Relaxed point defects in In2Mo3O12 (Pbcn)

Each is one defect in a periodic cell, named by the atoms that it adds and removes. Nearby atoms may have rearranged, and its site needn't be the most stable one. Unless it was free, the lattice is the bulk crystal's, which may come from another functional.

One interstitial Ni atom (In8Mo12NiO48), relaxed in r2SCAN with the lattice free:
69
Lattice="0.0322 9.56 0.0118 -0.0366 0.0123 9.7897 13.1562 9.6164 9.7545" pbc="T T T"
O 0.926 0.75 1.491
O 2.405 3.412 2.075
Mo 1.882 3.786 3.713
O 0.896 8.565 3.749
Mo 4.662 8.583 3.672
O 1.478 5.503 3.839
O 0.474 2.797 4.078
O 4.354 10.27 4.086
O 3.569 7.559 4.61
O 3.163 3.394 4.848
In 1.564 7.147 5.186
In 5.04 11.972 5.186
O 6.881 10.989 5.654
O 7.41 6.353 6.308
O 5.686 13.664 6.282
O 1.471 8.74 6.649
O 2.172 5.92 6.826
Ni 2.739 9.96 6.881
O 4.158 11.063 6.93
Mo 6.683 5.093 7.297
Mo 0.17 0.359 7.369
O 8.767 10.774 7.819
O 7.981 13.636 8.008
O 0.556 1.7 8.463
Mo 1.939 5.747 8.569
O 5.694 5.818 8.563
Mo 4.607 10.56 8.665
O 5.108 8.879 8.825
O 6.044 11.582 8.897
O 2.26 4.071 8.986
O 0.284 6.139 9.011
In 8.092 12 9.429
In 11.633 16.768 9.418
O 3.037 6.803 9.466
O 9.769 8.217 9.785
O 3.408 11 9.865
O 10.088 12.422 10.048
In 5.024 7.149 10.086
In 1.525 2.457 10.166
O 7.079 7.56 10.533
O 12.857 13.026 10.641
O 10.928 15.132 10.6
O 8.019 10.292 10.737
Mo 8.463 8.587 10.902
O 7.438 13.376 10.915
Mo 11.186 13.435 10.995
O 12.375 17.654 11.222
O 5.151 5.534 11.507
O 4.384 8.373 11.729
Mo 6.476 14.098 12.199
Mo 13.068 18.912 12.237
O 8.938 8.227 12.564
O 10.909 13.206 12.727
O 11.748 10.349 12.922
O 7.479 5.545 13.19
O 5.771 12.821 13.182
O 6.285 8.189 13.871
In 8.157 7.232 14.299
In 11.599 11.983 14.34
O 10 15.789 14.693
O 9.622 11.582 14.965
O 12.686 16.366 15.438
O 8.785 8.882 15.487
O 11.669 13.67 15.677
O 12.368 10.624 15.805
Mo 11.279 15.389 15.83
Mo 8.496 10.572 15.875
O 10.796 15.788 17.478
O 12.389 18.411 18.097
